Relaxed structures from a DFT study of interstitial O near the interface of amorphous SiO2 on amorphous InGaZnO4

They can include metastable forms and reference structures, such as a clean host or a free molecule. Learned potentials proposed many of the starting structures, and made any amorphous part.

A periodic cell (Ga20In20O151Si35Zn20), relaxed in r2SCAN:
246
Lattice="11 0 0 0 11 0 0 0 26.3236" pbc="T T T"
O 4.813 10.257 0.022
Si 9.353 10.051 0.146
O 7.662 9.948 0.205
O 6.754 1.868 0.41
O 9.807 0.519 0.493
O 4.675 3.727 0.546
O 1.597 7.43 0.507
Zn 8.87 2.115 0.622
Zn 0.501 5.734 0.584
Ga 6.31 0.133 0.739
O 2.204 2.474 0.714
O 2.163 10.405 0.81
In 5.446 5.765 0.915
O 9.595 5.98 0.994
O 6.681 7.435 1.154
O 10.035 8.996 1.201
In 8.666 7.52 1.906
Ga 0.951 8.672 1.909
Zn 3.026 3.851 1.97
In 1.912 0.977 2.188
O 9.055 3.22 2.187
O 1.091 4.698 2.204
O 6.066 10.761 2.498
O 4.329 5.38 2.663
Zn 4.64 9.353 2.722
O 2.734 8.428 2.834
Ga 10.704 3.592 2.866
O 10.984 7.438 3.09
O 0.756 10.217 3.131
O 6.013 2.822 3.163
O 0.457 1.987 3.312
O 3.527 10.907 3.333
O 3.151 2.515 3.44
Zn 7.871 2.465 3.475
Zn 3.689 6.961 3.741
O 8.181 8.525 3.668
Ga 5.573 4.492 3.785
O 7.035 5.611 3.906
Zn 0.82 5.875 3.918
Zn 7.419 10.264 3.871
In 5.046 1.188 4.015
O 8.565 0.808 4.236
Ga 2.261 9.822 4.154
O 5.154 8.193 4.269
O 10.378 4.501 4.506
In 10.652 0.595 4.657
In 9.979 8.162 4.782
O 2.44 6.12 4.936
Zn 6.852 7.389 4.877
Ga 2.566 2.2 5.171
O 6.175 10.867 5.284
O 1.758 0.55 5.394
O 4.778 4.568 5.445
In 8.415 4.92 5.375
O 7.296 3.137 5.577
O 2.673 8.996 5.708
O 8.608 6.94 5.847
O 10.588 9.824 5.763
O 4.264 1.877 5.918
Zn 5.037 9.299 5.982
O 0.207 6.98 6.091
O 10.113 1.845 6.313
O 1.876 3.55 6.278
Zn 10.877 3.638 6.348
Ga 3.174 4.973 6.292
In 7.928 1.224 6.362
Ga 1.906 7.516 6.511
Ga 5.648 3.501 6.736
O 6.224 7.935 6.952
O 9.452 4.76 7.288
In 2.002 10.48 7.253
O 3.035 6.386 7.447
Ga 10.004 6.615 7.491
O 8.181 10.496 7.482
O 6.139 1.821 7.613
Zn 10.048 9.806 7.636
O 4.247 10.144 7.578
Ga 4.505 0.966 7.669
O 6.594 4.912 7.652
O 4.009 3.898 7.896
Ga 7.519 8.828 7.904
O 2.74 1.265 8.208
O 1.56 8.611 8.159
Zn 10.354 1.649 8.349
O 9.216 8.107 8.279
Ga 2.386 3.04 8.436
Zn 5.645 6.609 8.361
O 8.489 2.224 8.46
O 0.318 10.987 8.463
Ga 7.961 4.033 8.597
O 0.547 3.25 8.739
O 0.363 6.148 8.762
Ga 6.817 1.475 9.412
In 2.268 6.973 9.397
O 4.335 7.643 9.49
O 6.837 9.098 9.611
O 5.024 0.722 9.691
Ga 10.763 4.677 9.653
Zn 4.827 4.121 9.835
In 4.751 9.62 9.754
O 6.613 3.309 9.92
O 8.928 4.928 9.918
Zn 0.903 9.671 9.982
O 3.111 3.059 10.238
O 6.246 6.106 10.415
O 3.456 5.576 10.578
O 2.817 10.135 10.731
O 7.654 0.718 10.87
In 3.114 1.143 10.947
In 8.341 9.652 10.922
O 10.289 10.357 10.857
O 1.357 8.027 11.077
Ga 7.9 5.872 11.2
O 0.514 5.002 11.315
Ga 4.749 6.754 11.312
O 9.745 2.557 11.402
Zn 2.341 4.287 11.527
O 8.929 7.332 11.653
Ga 10.541 0.932 11.816
In 7.713 2.697 11.802
O 1.244 1.625 11.944
O 4.733 8.532 12.026
In 0.108 6.943 12.338
O 5.684 2.534 12.35
Zn 10.546 3.878 12.599
O 7.584 4.682 12.576
In 2.656 8.966 12.715
O 7.541 9.513 12.846
O 3.569 1.121 13.031
O 4.536 5.747 13.072
O 9.878 0.102 13.405
O 2.157 6.895 13.387
Si 5.062 1.564 13.529
O 2.422 4.194 13.459
Zn 8.467 7.92 13.543
Ga 5.715 9.228 13.521
O 10.231 5.541 13.647
O 5.891 0.167 13.678
Zn 7.866 0.262 13.725
O 10.365 8.432 13.68
O 1.323 10.204 13.747
In 5.92 4.242 13.877
Si 3.084 5.651 13.893
In 1.869 2.046 13.97
O 8.173 2.179 13.993
O 10.826 2.723 14.116
Si 10.787 9.928 14.135
O 6.566 7.749 14.357
O 4.019 9.234 14.49
O 5.011 2.573 14.765
Si 9.434 2.613 14.948
Si 9.745 5.532 15.188
O 8.598 6.696 15.364
O 6.334 5.296 15.531
O 3.394 5.668 15.485
O 9.118 4.09 15.554
Si 6.944 6.746 15.588
O 10.314 10.062 15.703
O 2.01 1.992 15.957
O 10.992 5.879 16.143
Si 3.973 9.677 16.068
O 9.655 1.583 16.163
O 5.303 10.565 16.282
O 7.818 10.783 16.399
O 2.656 10.493 16.502
Si 9.416 0.053 16.606
Si 3.542 5.147 17.019
O 6.599 7.439 17.002
Si 2.381 0.983 17.127
O 4.29 3.74 17.086
O 4.138 8.429 17.068
Si 6.445 0.188 17.21
O 6.229 1.786 17.317
O 2.03 5.043 17.625
Si 0.561 5.726 17.636
Si 4.883 2.501 17.904
Si 5.218 7.518 17.853
O 3.71 1.39 17.979
O 4.442 6.112 17.974
O 1.18 0.93 18.222
O 9.775 10.909 18.166
O 0.679 7.215 18.277
O 10.509 4.885 18.54
O 6.435 10.575 18.715
Si 10.757 0.944 18.94
O 10 2.372 18.994
O 5.727 8.114 19.282
O 5.321 2.992 19.389
Si 10.312 3.783 19.702
Si 1.265 7.512 19.741
O 2.746 8.163 19.667
Si 5.927 9.613 19.907
O 3.176 4.08 20.422
O 10.819 0.509 20.537
O 0.336 8.573 20.546
O 4.452 9.947 20.513
O 0.666 3.627 20.568
O 1.39 6.123 20.559
Si 4.737 3.761 20.661
O 9.126 4.199 20.744
O 1.198 0.144 20.896
O 5.453 5.2 20.891
Si 1.809 4.645 21.046
Si 3.515 8.719 20.985
O 6.883 9.732 21.202
Si 0.922 9.678 21.589
O 4.252 7.488 21.715
O 4.958 2.878 22.001
O 2.414 9.257 22.04
Si 5.183 6.243 22.091
Si 8.869 3.944 22.32
O 7.544 3.057 22.535
O 6.628 6.833 22.451
O 1.96 4.726 22.651
Si 6.879 10.308 22.741
O 6.192 0.771 22.842
O 9.031 7.991 22.876
O 10.977 9.786 22.859
Si 6.139 2.367 22.979
O 10.2 3.334 23.003
O 8.455 10.562 23.072
O 8.666 5.36 23.157
O 4.466 5.436 23.332
Si 7.978 6.849 23.288
Si 9.537 9.438 23.45
O 6.22 9.292 23.794
Si 2.975 5.007 23.866
O 5.787 2.799 24.506
Si 10.614 3.353 24.58
O 2.986 3.639 24.75
O 2.441 6.303 24.698
O 0.775 2.257 24.819
O 7.676 6.928 24.885
O 9.728 9.39 25.042
O 3.046 0.877 25.116
O 2.874 9.043 25.078
O 10.97 4.837 25.186
O 9.177 3.095 25.331
Si 2.286 2.315 25.418
In 8.763 5.199 25.637
In 6.241 8.435 25.637
Si 2.803 7.529 25.699
Si 3.202 10.433 25.89
Si 5.974 3.171 26.069
O 4.359 7.249 26.178
O 6.905 4.514 26.263

A periodic cell (Ga20In20O151Si35Zn20), relaxed in r2SCAN:
246
Lattice="11 0 0 0 11 0 0 0 26.3236" pbc="T T T"
O 6.952 4.495 0.048
Si 9.332 10.007 0.135
O 7.644 9.922 0.207
O 9.81 0.488 0.362
O 6.787 1.849 0.462
O 4.693 3.712 0.539
O 1.563 7.471 0.516
Zn 8.913 2.092 0.601
Zn 0.476 5.765 0.618
Ga 6.316 0.118 0.75
O 2.236 2.503 0.738
O 2.212 10.447 0.817
In 5.426 5.758 0.897
O 9.563 6.026 0.968
O 6.637 7.443 1.154
O 10.003 9.014 1.252
In 8.612 7.527 1.914
Ga 0.923 8.663 1.943
Zn 3.018 3.872 2.001
In 1.944 0.989 2.202
O 9.08 3.194 2.171
O 1.081 4.713 2.221
O 6.054 10.742 2.504
O 4.325 5.375 2.661
Zn 4.633 9.342 2.746
O 2.728 8.427 2.847
Ga 10.712 3.585 2.874
O 10.975 7.426 3.107
O 0.761 10.22 3.13
O 6.014 2.819 3.165
O 0.468 1.98 3.313
Zn 7.873 2.46 3.448
O 3.533 10.906 3.361
O 3.155 2.52 3.458
Zn 3.683 6.955 3.746
O 8.16 8.518 3.686
Ga 5.576 4.492 3.783
O 7.037 5.612 3.908
Zn 7.416 10.264 3.879
In 5.052 1.189 4.03
Zn 0.806 5.871 3.952
O 8.565 0.808 4.225
Ga 2.257 9.823 4.164
O 5.146 8.183 4.29
O 10.371 4.487 4.514
In 10.651 0.594 4.657
In 9.963 8.157 4.789
O 2.44 6.113 4.943
Zn 6.843 7.38 4.902
Ga 2.567 2.198 5.186
O 6.18 10.869 5.294
O 1.753 0.55 5.405
O 4.779 4.567 5.442
In 8.411 4.911 5.381
O 7.291 3.132 5.577
O 2.672 8.997 5.717
O 10.583 9.82 5.756
O 4.264 1.875 5.928
O 8.606 6.93 5.858
Zn 5.036 9.299 5.994
O 0.206 6.973 6.089
O 10.108 1.839 6.314
O 1.876 3.549 6.292
Ga 3.18 4.974 6.299
In 7.927 1.224 6.361
Zn 10.874 3.631 6.36
Ga 1.904 7.515 6.514
Ga 5.651 3.502 6.736
O 6.231 7.943 6.964
O 9.452 4.756 7.291
In 2.01 10.48 7.262
O 3.04 6.392 7.45
Ga 10.004 6.611 7.493
O 8.191 10.499 7.483
O 6.142 1.823 7.617
O 6.597 4.916 7.645
Zn 10.056 9.802 7.633
O 4.248 10.148 7.588
Ga 4.507 0.97 7.682
O 4.011 3.9 7.894
Ga 7.526 8.835 7.918
O 2.74 1.268 8.215
O 1.551 8.611 8.156
O 9.222 8.107 8.28
Zn 10.349 1.645 8.354
Ga 2.382 3.044 8.43
Zn 5.651 6.614 8.365
O 8.49 2.231 8.465
O 0.32 10.988 8.463
Ga 7.961 4.04 8.598
O 0.541 3.248 8.744
O 0.369 6.143 8.757
Ga 6.82 1.488 9.415
In 2.268 6.981 9.396
O 4.336 7.655 9.488
O 6.846 9.115 9.624
O 5.026 0.732 9.697
Ga 10.761 4.679 9.657
Zn 4.824 4.125 9.834
In 4.759 9.63 9.767
O 6.613 3.323 9.919
O 8.928 4.946 9.913
Zn 0.898 9.684 9.986
O 3.107 3.07 10.23
O 6.256 6.125 10.406
O 3.46 5.584 10.57
O 2.816 10.147 10.728
O 7.654 0.736 10.874
In 3.108 1.156 10.943
In 8.344 9.678 10.941
O 10.29 10.384 10.86
O 1.355 8.04 11.07
Ga 7.906 5.889 11.197
O 0.507 5.02 11.32
Ga 4.755 6.767 11.301
O 9.746 2.584 11.405
Zn 2.333 4.298 11.513
O 8.931 7.347 11.662
Ga 10.543 0.959 11.819
In 7.716 2.708 11.807
O 1.246 1.652 11.943
O 4.744 8.552 12.014
O 5.684 2.56 12.344
In 0.109 6.964 12.339
Zn 10.533 3.912 12.61
O 7.6 4.697 12.574
In 2.664 8.983 12.704
O 7.554 9.533 12.868
O 3.571 1.144 13.025
O 4.552 5.763 13.046
O 9.881 0.128 13.406
O 2.432 4.213 13.442
O 2.171 6.914 13.371
Si 5.064 1.585 13.52
Ga 5.72 9.25 13.515
Zn 8.471 7.933 13.553
O 5.896 0.19 13.661
O 10.25 5.574 13.673
O 10.371 8.457 13.675
O 1.331 10.228 13.722
Zn 7.87 0.279 13.774
In 5.93 4.258 13.87
Si 3.1 5.668 13.866
In 1.874 2.075 13.967
O 8.177 2.204 14.006
O 10.83 2.752 14.118
Si 10.8 9.953 14.121
O 6.549 7.765 14.356
O 4.022 9.261 14.477
O 5.02 2.588 14.76
Si 9.441 2.645 14.955
Si 9.74 5.57 15.208
O 8.584 6.729 15.362
O 6.344 5.306 15.526
O 3.432 5.68 15.45
O 9.126 4.121 15.565
Si 6.927 6.765 15.587
O 10.351 10.093 15.694
O 2.035 2.05 15.953
Si 3.981 9.715 16.051
O 9.674 1.618 16.171
O 10.952 5.943 16.196
O 5.33 10.577 16.261
O 7.847 10.806 16.348
O 2.677 10.554 16.473
Si 9.445 0.079 16.591
Si 3.547 5.137 16.977
O 6.563 7.444 17.005
Si 2.4 1.033 17.12
O 4.363 3.77 17.075
O 4.121 8.476 17.064
Si 6.479 0.194 17.183
O 6.264 1.788 17.309
O 2.018 4.935 17.503
Si 0.58 5.665 17.647
Si 5.178 7.539 17.848
Si 4.93 2.523 17.899
O 3.734 1.433 17.974
O 4.368 6.15 17.953
O 9.783 10.917 18.147
O 1.194 0.961 18.206
O 0.78 7.09 18.4
O 10.525 4.818 18.545
O 6.492 10.558 18.678
Si 10.78 0.909 18.953
O 10.011 2.322 19.088
O 5.692 8.127 19.282
O 5.397 3.028 19.375
Si 10.302 3.759 19.736
O 2.772 8.229 19.681
Si 1.538 7.197 19.812
Si 5.948 9.63 19.881
O 2.086 5.751 20.229
O 0.175 10 20.264
O 10.929 0.428 20.527
O 4.485 10.048 20.47
O 3.154 3.41 20.643
O 0.624 3.612 20.634
Si 4.744 3.657 20.693
O 9.119 4.194 20.775
O 5.016 5.258 20.818
O 0.608 7.722 21.043
Si 3.497 8.883 20.98
Si 1.95 4.382 21.054
O 6.897 9.732 21.183
Si 0.781 9.244 21.589
O 4.198 7.668 21.805
O 2.339 9.554 21.894
O 5.249 2.937 22.031
Si 5.029 6.306 22.049
O 6.574 6.699 22.286
Si 8.942 3.906 22.358
O 7.768 2.848 22.625
O 1.974 4.756 22.627
Si 6.898 10.253 22.742
O 6.217 0.71 22.933
O 8.927 7.895 22.871
O 10.964 9.564 22.91
O 10.321 3.415 23.028
Si 6.305 2.309 23.051
O 8.477 10.481 23.088
O 8.584 5.291 23.192
Si 7.843 6.768 23.246
O 4.422 5.527 23.36
Si 9.492 9.3 23.481
O 6.234 9.187 23.74
Si 2.942 5.057 23.878
O 5.91 2.807 24.545
Si 10.659 3.39 24.618
O 2.375 6.351 24.694
O 2.991 3.689 24.762
O 7.496 6.84 24.834
O 0.804 2.282 24.865
O 3.084 0.921 25.121
O 2.862 9.074 25.074
O 9.662 9.228 25.074
O 10.99 4.872 25.228
O 9.207 3.115 25.33
Si 2.321 2.353 25.443
In 8.746 5.213 25.617
In 6.191 8.428 25.629
Si 2.764 7.561 25.704
Si 3.221 10.465 25.879
Si 6.026 3.162 26.12
O 4.313 7.251 26.186
O 4.838 10.263 26.297

A periodic cell (Ga20In20O151Si35Zn20), relaxed in r2SCAN:
246
Lattice="11 0 0 0 11 0 0 0 26.3236" pbc="T T T"
O 6.916 4.526 0.028
Si 9.339 10.047 0.122
O 7.646 9.947 0.166
O 9.792 0.524 0.424
O 6.757 1.876 0.436
O 4.662 3.736 0.535
O 1.547 7.477 0.501
Zn 8.881 2.127 0.611
Zn 0.453 5.778 0.617
Ga 6.315 0.138 0.733
O 2.203 2.511 0.723
O 2.176 10.451 0.805
In 5.403 5.787 0.897
O 9.538 6.05 0.965
O 6.589 7.493 1.172
O 9.995 9.024 1.223
In 8.582 7.563 1.89
Ga 0.922 8.68 1.925
Zn 3.009 3.877 1.984
In 1.927 0.998 2.194
O 9.061 3.227 2.18
O 1.071 4.724 2.212
O 6.068 10.756 2.489
O 4.316 5.388 2.662
Zn 4.648 9.348 2.727
O 2.733 8.437 2.829
Ga 10.703 3.598 2.873
O 10.985 7.444 3.096
O 0.759 10.229 3.124
O 6.009 2.832 3.16
O 0.457 1.993 3.308
O 3.536 10.914 3.336
O 3.147 2.527 3.445
Zn 7.869 2.478 3.465
Zn 3.681 6.971 3.744
O 8.161 8.532 3.679
Ga 5.57 4.504 3.779
O 7.031 5.622 3.908
Zn 0.811 5.884 3.938
Zn 7.42 10.279 3.873
In 5.049 1.196 4.016
Ga 2.264 9.829 4.147
O 8.565 0.822 4.228
O 5.147 8.197 4.283
O 10.372 4.504 4.513
In 10.652 0.601 4.654
In 9.967 8.163 4.777
O 2.439 6.125 4.94
Zn 6.843 7.392 4.894
Ga 2.569 2.208 5.178
O 6.176 10.878 5.284
O 1.758 0.558 5.392
O 4.779 4.575 5.442
In 8.41 4.925 5.379
O 7.295 3.141 5.572
O 2.668 9.005 5.705
O 10.577 9.828 5.75
O 4.269 1.885 5.919
O 8.606 6.943 5.852
Zn 5.04 9.307 5.985
O 0.206 6.986 6.089
O 10.114 1.85 6.311
O 1.877 3.558 6.282
Ga 3.178 4.981 6.295
In 7.931 1.232 6.361
Zn 10.877 3.643 6.351
Ga 1.906 7.523 6.509
Ga 5.649 3.507 6.732
O 6.23 7.944 6.96
In 2.011 10.487 7.25
O 9.453 4.764 7.289
O 3.041 6.398 7.446
Ga 10.007 6.619 7.493
O 8.186 10.503 7.48
O 6.145 1.83 7.616
O 6.599 4.916 7.648
Zn 10.053 9.812 7.628
O 4.252 10.151 7.579
Ga 4.512 0.973 7.673
O 4.012 3.907 7.894
Ga 7.527 8.836 7.911
O 2.746 1.272 8.205
O 1.562 8.617 8.156
Zn 10.358 1.652 8.346
O 9.224 8.114 8.279
Ga 2.391 3.045 8.437
Zn 5.653 6.614 8.363
O 8.495 2.229 8.462
O 0.325 10.993 8.452
Ga 7.965 4.038 8.598
O 0.551 3.252 8.744
O 0.368 6.148 8.761
Ga 6.826 1.483 9.417
In 2.274 6.979 9.394
O 4.342 7.652 9.491
O 6.848 9.109 9.618
O 5.033 0.73 9.693
Ga 10.767 4.68 9.657
Zn 4.835 4.128 9.835
In 4.762 9.628 9.756
O 6.621 3.317 9.924
O 8.933 4.937 9.917
Zn 0.91 9.675 9.975
O 3.122 3.063 10.236
O 6.253 6.111 10.409
O 3.462 5.582 10.574
O 2.827 10.142 10.727
O 10.299 10.374 10.842
O 7.662 0.727 10.876
In 8.353 9.662 10.933
In 3.122 1.15 10.953
O 1.363 8.032 11.07
Ga 7.905 5.877 11.2
O 0.517 5.005 11.319
Ga 4.757 6.762 11.307
O 9.755 2.572 11.405
Zn 2.345 4.289 11.521
O 8.928 7.339 11.655
Ga 10.559 0.947 11.805
In 7.726 2.701 11.814
O 1.258 1.645 11.947
O 4.748 8.54 12.028
In 0.114 6.946 12.33
O 5.698 2.547 12.356
Zn 10.554 3.884 12.614
O 7.592 4.688 12.578
In 2.673 8.97 12.707
O 7.557 9.52 12.859
O 3.582 1.133 13.036
O 4.549 5.757 13.061
O 9.892 0.112 13.383
O 2.168 6.905 13.376
Si 5.076 1.575 13.533
O 2.434 4.204 13.452
Ga 5.728 9.243 13.526
O 10.224 5.551 13.647
Zn 8.473 7.919 13.552
O 5.912 0.183 13.675
Zn 7.888 0.273 13.74
O 10.375 8.44 13.654
O 1.339 10.213 13.718
In 5.928 4.253 13.878
Si 3.096 5.661 13.88
In 1.887 2.062 13.983
O 8.2 2.185 14.025
O 10.848 2.73 14.129
Si 10.804 9.935 14.102
O 6.567 7.77 14.383
O 4.035 9.273 14.488
O 5.022 2.583 14.77
Si 9.466 2.612 14.981
Si 9.746 5.545 15.192
O 8.594 6.704 15.373
O 6.342 5.303 15.533
O 3.413 5.682 15.468
O 9.154 4.095 15.584
Si 6.939 6.757 15.606
O 10.344 10.063 15.665
O 2.039 2.041 15.974
O 10.995 5.933 16.131
Si 4.003 9.723 16.064
O 9.713 1.581 16.192
O 5.354 10.583 16.282
O 7.879 10.803 16.436
O 2.696 10.554 16.502
Si 9.489 0.044 16.619
Si 3.537 5.147 16.999
O 6.578 7.424 17.031
Si 2.414 1.036 17.146
O 4.349 3.777 17.085
O 4.141 8.472 17.061
Si 6.493 0.21 17.216
O 6.271 1.807 17.32
O 2.008 4.958 17.544
Si 0.585 5.73 17.606
Si 4.936 2.539 17.909
Si 5.187 7.542 17.863
O 3.749 1.44 17.994
O 4.365 6.157 17.973
O 9.91 10.739 18.136
O 1.214 0.975 18.247
O 0.815 7.189 18.28
O 10.467 4.984 18.529
O 6.472 10.593 18.718
O 9.754 2.558 18.937
Si 10.979 0.455 19.116
O 5.685 8.151 19.295
O 5.395 3.055 19.385
Si 10.225 3.93 19.72
Si 1.458 7.339 19.745
O 2.754 8.299 19.669
Si 5.929 9.651 19.907
O 10.106 1.567 19.986
O 1.93 5.907 20.287
O 0.469 10.521 20.308
O 3.109 3.565 20.523
O 4.47 10.066 20.508
O 0.573 3.696 20.554
Si 4.706 3.715 20.669
O 9.095 4.369 20.811
O 5.049 5.3 20.817
O 0.435 7.988 20.826
Si 1.885 4.477 21.008
Si 3.474 8.898 20.998
O 6.883 9.752 21.207
Si 0.752 9.454 21.462
O 4.178 7.677 21.802
O 2.306 9.53 21.919
O 5.118 2.964 22.028
Si 5.024 6.331 22.06
O 6.558 6.742 22.332
Si 8.893 3.984 22.368
O 7.667 2.97 22.574
O 1.946 4.75 22.602
O 10.87 9.719 22.758
Si 6.84 10.305 22.754
O 6.168 0.773 22.894
O 8.905 7.968 22.894
Si 6.227 2.372 23.02
O 10.259 3.434 23.021
O 8.405 10.548 23.139
O 8.577 5.356 23.249
O 4.394 5.533 23.348
Si 7.833 6.836 23.282
Si 9.474 9.394 23.457
O 6.153 9.252 23.75
Si 2.91 5.062 23.856
O 5.859 2.847 24.529
Si 10.621 3.399 24.609
O 2.953 3.699 24.748
O 2.345 6.362 24.667
O 0.769 2.289 24.84
O 7.491 6.915 24.871
O 9.742 9.343 25.039
O 3.051 0.929 25.112
O 2.846 9.085 25.065
O 10.964 4.874 25.228
O 9.171 3.126 25.325
Si 2.285 2.361 25.428
In 8.725 5.232 25.617
In 6.146 8.464 25.629
Si 2.741 7.567 25.681
Si 3.194 10.476 25.874
Si 5.99 3.19 26.104
O 4.29 7.255 26.16
O 4.812 10.284 26.31

A periodic cell (Ga20In20O151Si35Zn20), relaxed in r2SCAN:
246
Lattice="11 0 0 0 11 0 0 0 26.3236" pbc="T T T"
Si 9.315 10.117 0.137
O 4.7 10.294 0.131
O 7.624 9.973 0.206
O 6.693 1.897 0.39
O 1.574 7.451 0.494
O 9.74 0.563 0.596
O 4.614 3.744 0.595
Zn 0.459 5.787 0.606
Ga 6.259 0.159 0.729
Zn 8.798 2.154 0.678
O 2.122 2.501 0.726
O 2.033 10.404 0.802
In 5.382 5.795 0.929
O 9.559 5.986 1.096
O 10.017 9.006 1.123
O 6.649 7.45 1.156
In 8.643 7.583 1.915
Ga 0.944 8.742 1.871
Zn 2.983 3.878 1.982
In 1.858 1.006 2.193
O 9.01 3.272 2.228
O 1.066 4.737 2.208
O 6.061 10.805 2.499
O 4.3 5.42 2.684
Zn 4.615 9.398 2.675
O 2.719 8.471 2.814
Ga 10.671 3.639 2.879
O 10.983 7.506 3.083
O 0.725 10.257 3.14
O 5.997 2.861 3.17
O 0.428 2.036 3.329
O 3.497 10.946 3.298
O 3.13 2.545 3.44
Zn 7.85 2.507 3.532
Zn 3.671 7.014 3.745
O 8.175 8.571 3.677
Ga 5.556 4.53 3.79
O 7.017 5.649 3.921
Zn 0.81 5.93 3.902
Zn 7.399 10.304 3.876
In 5.023 1.216 3.996
Ga 2.246 9.854 4.142
O 5.143 8.241 4.238
O 8.555 0.835 4.258
O 10.367 4.56 4.514
In 10.643 0.623 4.664
In 9.978 8.197 4.79
O 2.428 6.156 4.935
Zn 6.836 7.425 4.872
Ga 2.56 2.228 5.172
O 6.148 10.9 5.279
O 1.76 0.574 5.386
In 8.403 4.967 5.389
O 4.774 4.6 5.455
O 7.302 3.167 5.579
O 2.662 9.021 5.695
O 10.594 9.854 5.777
O 4.265 1.908 5.911
O 8.603 6.987 5.858
Zn 5.028 9.322 5.957
O 0.204 7.015 6.106
O 10.122 1.881 6.312
O 1.873 3.578 6.272
Zn 10.877 3.675 6.332
Ga 3.163 4.996 6.284
In 7.934 1.25 6.371
Ga 1.908 7.54 6.511
Ga 5.638 3.516 6.734
O 6.212 7.941 6.926
In 2 10.499 7.243
O 9.455 4.788 7.292
O 3.032 6.403 7.443
Ga 10.016 6.638 7.51
O 8.173 10.501 7.465
Ga 4.518 0.969 7.649
O 6.144 1.838 7.61
Zn 10.044 9.837 7.649
O 4.25 10.148 7.566
O 6.603 4.918 7.655
O 4.014 3.916 7.902
Ga 7.52 8.824 7.867
O 2.758 1.273 8.192
O 1.586 8.628 8.173
Zn 10.378 1.672 8.339
O 9.22 8.13 8.294
O 8.501 2.222 8.449
Zn 5.662 6.605 8.353
O 0.331 0.007 8.458
Ga 2.409 3.042 8.451
Ga 7.972 4.03 8.595
O 0.572 3.26 8.743
O 0.369 6.163 8.782
Ga 6.833 1.462 9.408
In 2.294 6.966 9.399
O 4.364 7.623 9.486
O 6.843 9.076 9.58
O 5.048 0.708 9.68
Ga 10.783 4.677 9.66
In 4.765 9.607 9.724
Zn 4.854 4.112 9.838
O 6.636 3.296 9.92
O 8.949 4.894 9.927
Zn 0.948 9.647 9.972
O 3.147 3.038 10.244
O 6.277 6.084 10.427
O 3.481 5.561 10.579
O 2.857 10.117 10.732
O 7.691 0.688 10.847
O 10.324 10.32 10.826
In 8.38 9.605 10.861
In 3.169 1.124 10.964
O 1.397 8.003 11.086
Ga 7.928 5.838 11.212
O 0.543 4.965 11.323
Ga 4.779 6.726 11.319
O 9.784 2.52 11.403
Zn 2.374 4.265 11.528
O 8.98 7.283 11.643
Ga 10.587 0.892 11.789
In 7.75 2.666 11.795
O 1.287 1.589 11.945
O 4.759 8.49 12.04
O 5.723 2.499 12.34
In 0.152 6.893 12.34
Zn 10.585 3.825 12.615
O 7.623 4.642 12.586
In 2.703 8.931 12.726
O 7.578 9.455 12.779
O 3.619 1.105 13.049
O 4.575 5.712 13.078
O 9.938 0.051 13.368
O 2.194 6.864 13.385
Si 5.126 1.526 13.529
O 2.457 4.165 13.456
Zn 8.523 7.888 13.524
Ga 5.766 9.187 13.513
O 5.942 0.117 13.638
Zn 7.92 0.199 13.612
O 10.262 5.485 13.654
O 10.413 8.385 13.666
O 1.375 10.16 13.761
In 5.969 4.214 13.894
Si 3.119 5.62 13.893
In 1.906 2.019 13.969
O 8.221 2.075 13.976
O 10.86 2.664 14.143
Si 10.832 9.883 14.118
O 6.672 7.747 14.373
O 4.098 9.212 14.516
O 5.135 2.518 14.78
Si 9.457 2.517 14.957
Si 9.756 5.418 15.188
O 8.671 6.628 15.408
O 9.057 3.996 15.504
O 6.356 5.306 15.531
O 3.407 5.653 15.486
Si 7.019 6.73 15.607
O 10.325 10.009 15.668
O 2.186 2.065 15.936
Si 4.072 9.71 16.077
O 9.702 1.523 16.206
O 0.019 5.587 16.168
O 5.386 10.627 16.28
O 2.765 10.551 16.489
O 7.886 10.745 16.551
Si 9.492 10.98 16.651
O 4.404 3.753 17.047
Si 3.599 5.131 17.012
O 6.669 7.433 17.015
Si 2.504 1.044 17.111
O 4.231 8.489 17.116
Si 6.498 0.197 17.284
O 6.323 1.802 17.434
O 2.11 4.969 17.66
Si 0.568 5.448 17.666
Si 4.974 2.565 17.95
O 4.49 6.121 17.943
Si 5.285 7.514 17.858
O 3.793 1.458 18.032
O 1.254 0.976 18.127
O 9.974 10.701 18.16
O 0.46 6.936 18.308
O 10.636 4.434 18.546
O 6.391 10.557 18.772
Si 10.97 0.658 19.009
O 10.065 1.977 19.306
O 5.77 8.058 19.314
O 5.375 3.192 19.403
O 2.531 7.939 19.649
Si 10.23 3.492 19.781
Si 1.049 7.287 19.76
Si 5.812 9.579 19.914
O 1.677 3.151 20.267
O 4.257 9.855 20.3
O 0.426 10.962 20.381
O 3.487 4.761 20.478
O 0.106 8.345 20.542
O 1.125 5.891 20.569
Si 4.909 4.032 20.681
O 9.003 4.036 20.695
Si 3.306 8.682 20.87
O 0.388 3.408 20.988
Si 1.976 4.598 21.023
O 5.798 5.345 21.072
Si 0.624 9.678 21.326
O 6.633 9.741 21.291
O 4.104 7.535 21.706
O 2.168 9.415 21.761
O 4.885 3.043 21.973
Si 5.151 6.386 22.156
Si 8.727 3.996 22.299
O 7.436 3.095 22.601
O 2.012 4.634 22.638
O 6.454 7.141 22.708
O 10.808 9.93 22.675
O 6.001 0.86 22.786
Si 6.702 10.403 22.787
O 8.513 5.481 22.948
O 8.938 8.118 22.888
Si 6 2.448 22.982
O 8.291 10.671 23.047
O 10.036 3.439 23.061
Si 7.923 6.949 23.303
O 4.439 5.505 23.351
Si 9.43 9.589 23.399
Si 2.962 5.022 23.87
O 6.065 9.512 23.953
O 5.643 2.829 24.521
Si 10.528 3.439 24.606
O 2.384 6.331 24.661
O 0.71 2.356 24.806
O 2.951 3.685 24.805
O 7.752 6.975 24.928
O 9.717 9.612 24.978
O 2.952 0.903 25.142
O 2.83 9.07 25.07
O 10.876 4.933 25.194
Si 2.216 2.359 25.431
O 9.125 3.156 25.409
In 6.216 8.437 25.649
In 8.704 5.243 25.741
Si 2.762 7.546 25.671
Si 3.118 10.454 25.911
Si 5.888 3.198 26.075
O 4.322 7.261 26.148
O 6.811 4.555 26.232
